Relaxed structures from a DFT study of AlMeCl2 adsorbed on bare anatase TiO2(101)

They can include metastable forms and reference structures, such as a clean host or a free molecule. Learned potentials proposed many of the starting structures, and made any amorphous part.

A slab (AlCCl2H3O96Ti48), relaxed in r2SCAN+rVV10 with the first 36 atoms held:
151
Lattice="11.3252 0 0 0 10.2475 0 0 0 34" pbc="T T F"
O 3.773 1.525 5
O 7.548 1.525 5
O 11.323 1.525 5
O 1.885 6.649 5
O 5.661 6.649 5
O 9.436 6.649 5
O 1.886 3.627 5.66
O 5.661 3.627 5.66
O 9.436 3.627 5.66
O 3.773 8.751 5.66
O 7.548 8.751 5.66
O 11.323 8.751 5.66
Ti 3.774 3.12 5.878
Ti 7.549 3.12 5.878
Ti 11.324 3.12 5.878
Ti 1.886 8.243 5.878
Ti 5.661 8.243 5.878
Ti 9.436 8.243 5.878
Ti 3.773 0.345 6.408
Ti 7.548 0.345 6.408
Ti 11.323 0.345 6.408
O 3.773 5.083 6.402
O 7.548 5.083 6.402
O 11.323 5.083 6.402
Ti 1.885 5.469 6.408
Ti 5.66 5.469 6.408
Ti 9.435 5.469 6.408
O 1.886 10.207 6.402
O 5.661 10.207 6.402
O 9.436 10.207 6.402
O 3.773 2.171 7.378
O 7.549 2.171 7.378
O 11.324 2.171 7.378
O 1.886 7.295 7.378
O 5.661 7.295 7.378
O 9.436 7.295 7.378
O 1.887 5.045 8.448
O 5.659 5.045 8.448
O 9.436 5.047 8.446
O 3.773 10.161 8.455
O 7.549 10.158 8.462
O 11.323 10.158 8.462
Ti 0.003 1.655 9.32
Ti 3.773 1.668 9.322
Ti 7.544 1.656 9.32
Ti 1.886 6.798 9.319
Ti 5.661 6.798 9.319
Ti 9.436 6.808 9.307
O 1.885 2.066 9.371
O 5.661 2.066 9.371
O 9.436 2.064 9.369
O 3.773 7.199 9.371
O 7.55 7.199 9.372
O 11.322 7.199 9.371
O 3.773 3.566 9.934
O 7.548 3.565 9.927
O 11.323 3.565 9.927
Ti 1.883 3.949 9.985
Ti 5.663 3.949 9.985
Ti 9.436 3.936 9.971
O 1.885 8.689 9.96
O 5.661 8.689 9.96
O 9.436 8.687 9.962
Ti 0 9.073 10.024
Ti 3.773 9.078 10.002
Ti 7.547 9.073 10.024
O 3.773 0.613 10.846
O 1.88 5.739 10.839
O 5.666 5.739 10.839
O 9.436 5.74 10.838
O -0.001 0.609 10.852
O 7.548 0.609 10.852
O 1.88 3.539 11.947
O 5.666 3.539 11.947
O 9.436 3.535 11.933
O 7.551 8.649 11.998
O 11.32 8.649 11.999
O 3.773 8.66 11.975
Ti 9.436 5.363 12.749
Ti 0.007 0.173 12.825
Ti 3.773 0.196 12.822
Ti 7.538 0.173 12.825
Ti 1.886 5.332 12.8
Ti 5.66 5.332 12.8
O 3.773 5.726 12.847
O 1.885 0.578 12.864
O 5.661 0.578 12.864
O 9.436 0.575 12.859
O 7.551 5.72 12.87
O 11.32 5.721 12.87
O 3.773 2.08 13.42
O 7.549 2.078 13.424
O 11.323 2.078 13.424
Ti 9.436 2.45 13.43
Ti 1.883 2.481 13.472
Ti 5.663 2.481 13.472
O 1.885 7.201 13.463
O 5.661 7.201 13.462
O 9.436 7.191 13.491
Ti 3.773 7.606 13.505
Ti 0.004 7.595 13.574
Ti 7.543 7.595 13.573
O 1.9 4.238 14.325
O 5.646 4.238 14.325
O 9.435 4.231 14.299
O 3.773 9.373 14.366
O 7.55 9.374 14.381
O 11.321 9.374 14.381
O 1.884 1.999 15.419
O 5.663 1.999 15.419
O 9.435 2.01 15.426
O 3.773 7.138 15.445
O 0.029 7.142 15.512
O 7.516 7.142 15.512
Ti 9.436 3.95 16.192
O 0.002 4.25 16.304
O 3.773 4.234 16.35
O 7.544 4.25 16.304
Ti 1.884 3.848 16.363
Ti 5.662 3.848 16.363
Ti 0.006 8.947 16.429
Ti 7.54 8.947 16.428
Ti 3.773 8.968 16.415
O 1.878 9.356 16.427
O 5.668 9.357 16.427
O 9.436 9.407 16.411
Ti 1.881 1.077 16.933
Ti 5.665 1.077 16.933
Ti 9.436 1.064 16.911
Ti 3.773 6.184 16.943
O 9.435 5.702 17.008
O 3.773 0.571 17.149
O 1.902 5.679 17.149
O 5.644 5.679 17.149
Ti 0.018 6.171 17.083
Ti 7.529 6.171 17.083
O 7.56 0.594 17.17
O 11.312 0.594 17.17
O 1.877 2.684 17.785
O 5.668 2.684 17.785
O 9.436 2.779 17.82
O 3.773 7.791 17.814
O 7.564 7.822 17.861
O 11.307 7.822 17.861
Al 9.436 3.589 19.421
Cl 7.701 4.972 19.44
Cl 11.171 4.972 19.44
H 8.553 1.684 20.855
H 10.318 1.682 20.852
C 9.436 2.329 20.884
H 9.437 2.829 21.855

A slab (AlCCl2H3O96Ti48), relaxed in r2SCAN+rVV10 with the first 36 atoms held:
151
Lattice="11.3252 0 0 0 10.2475 0 0 0 34" pbc="T T F"
O 3.773 1.525 5
O 7.548 1.525 5
O 11.323 1.525 5
O 1.885 6.649 5
O 5.661 6.649 5
O 9.436 6.649 5
O 1.886 3.627 5.66
O 5.661 3.627 5.66
O 9.436 3.627 5.66
O 3.773 8.751 5.66
O 7.548 8.751 5.66
O 11.323 8.751 5.66
Ti 3.774 3.12 5.878
Ti 7.549 3.12 5.878
Ti 11.324 3.12 5.878
Ti 1.886 8.243 5.878
Ti 5.661 8.243 5.878
Ti 9.436 8.243 5.878
Ti 3.773 0.345 6.408
Ti 7.548 0.345 6.408
Ti 11.323 0.345 6.408
O 3.773 5.083 6.402
O 7.548 5.083 6.402
O 11.323 5.083 6.402
Ti 1.885 5.469 6.408
Ti 5.66 5.469 6.408
Ti 9.435 5.469 6.408
O 1.886 10.207 6.402
O 5.661 10.207 6.402
O 9.436 10.207 6.402
O 3.773 2.171 7.378
O 7.549 2.171 7.378
O 11.324 2.171 7.378
O 1.886 7.295 7.378
O 5.661 7.295 7.378
O 9.436 7.295 7.378
O 1.886 5.047 8.446
O 5.662 5.045 8.448
O 9.435 5.045 8.448
O 3.773 10.158 8.462
O 7.548 10.161 8.455
O 11.324 10.158 8.462
Ti 3.778 1.655 9.32
Ti 7.548 1.668 9.322
Ti 11.319 1.656 9.32
Ti 1.886 6.808 9.308
Ti 5.661 6.798 9.319
Ti 9.436 6.798 9.319
O 1.886 2.064 9.369
O 5.66 2.066 9.371
O 9.436 2.066 9.371
O 0 7.199 9.372
O 3.772 7.199 9.372
O 7.548 7.199 9.371
O 3.773 3.565 9.927
O 7.548 3.566 9.935
O 11.323 3.565 9.927
Ti 1.886 3.936 9.971
Ti 5.658 3.949 9.985
Ti 9.438 3.949 9.986
O 1.886 8.687 9.962
O 5.66 8.689 9.96
O 9.437 8.689 9.96
Ti 3.775 9.073 10.024
Ti 7.548 9.078 10.002
Ti 11.322 9.073 10.024
O 7.548 0.613 10.846
O 1.886 5.74 10.838
O 5.655 5.739 10.839
O 9.442 5.739 10.839
O 3.774 0.609 10.852
O 11.323 0.609 10.852
O 1.886 3.535 11.934
O 5.655 3.539 11.947
O 9.441 3.539 11.947
O 0.001 8.649 11.999
O 3.77 8.649 11.999
O 7.548 8.66 11.975
Ti 1.886 5.363 12.749
Ti 3.783 0.174 12.825
Ti 7.548 0.197 12.822
Ti 11.314 0.174 12.825
Ti 5.661 5.332 12.8
Ti 9.436 5.332 12.8
O 7.548 5.726 12.847
O 1.886 0.576 12.859
O 5.66 0.578 12.864
O 9.437 0.578 12.864
O 0.001 5.721 12.87
O 3.771 5.721 12.87
O -0.001 2.078 13.424
O 3.773 2.078 13.424
O 7.548 2.08 13.42
Ti 1.886 2.451 13.43
Ti 5.659 2.481 13.472
Ti 9.438 2.481 13.472
O 1.886 7.191 13.491
O 5.66 7.201 13.463
O 9.436 7.201 13.462
Ti 7.548 7.606 13.505
Ti 3.779 7.595 13.574
Ti 11.318 7.595 13.574
O 1.886 4.231 14.299
O 5.675 4.238 14.326
O 9.422 4.238 14.326
O 0 9.374 14.381
O 3.771 9.374 14.381
O 7.548 9.373 14.366
O 1.886 2.01 15.426
O 5.659 2 15.419
O 9.438 1.999 15.419
O 7.548 7.138 15.445
O 3.805 7.142 15.512
O 11.292 7.142 15.512
Ti 1.886 3.95 16.192
O 7.548 4.234 16.35
O 11.319 4.25 16.305
O 3.778 4.25 16.304
Ti 5.659 3.849 16.363
Ti 9.438 3.848 16.363
Ti 3.782 8.947 16.428
Ti 11.315 8.948 16.429
Ti 7.548 8.968 16.415
O 1.886 9.408 16.411
O 5.654 9.357 16.426
O 9.443 9.357 16.427
Ti 1.886 1.064 16.912
Ti 5.657 1.078 16.933
Ti 9.44 1.078 16.933
Ti 7.548 6.184 16.943
O 1.886 5.702 17.008
O 7.548 0.571 17.149
O 5.678 5.679 17.149
O 9.419 5.679 17.149
Ti 3.793 6.171 17.084
Ti 11.304 6.171 17.083
O 0.01 0.594 17.171
O 3.762 0.594 17.17
O 5.653 2.685 17.785
O 9.444 2.685 17.785
O 1.886 2.779 17.821
O 7.548 7.791 17.814
O 0.015 7.822 17.861
O 3.757 7.822 17.861
Al 1.883 3.591 19.422
Cl 0.15 4.976 19.44
Cl 3.621 4.972 19.439
H 0.995 1.695 20.862
H 2.76 1.685 20.861
C 1.881 2.336 20.888
H 1.883 2.841 21.857
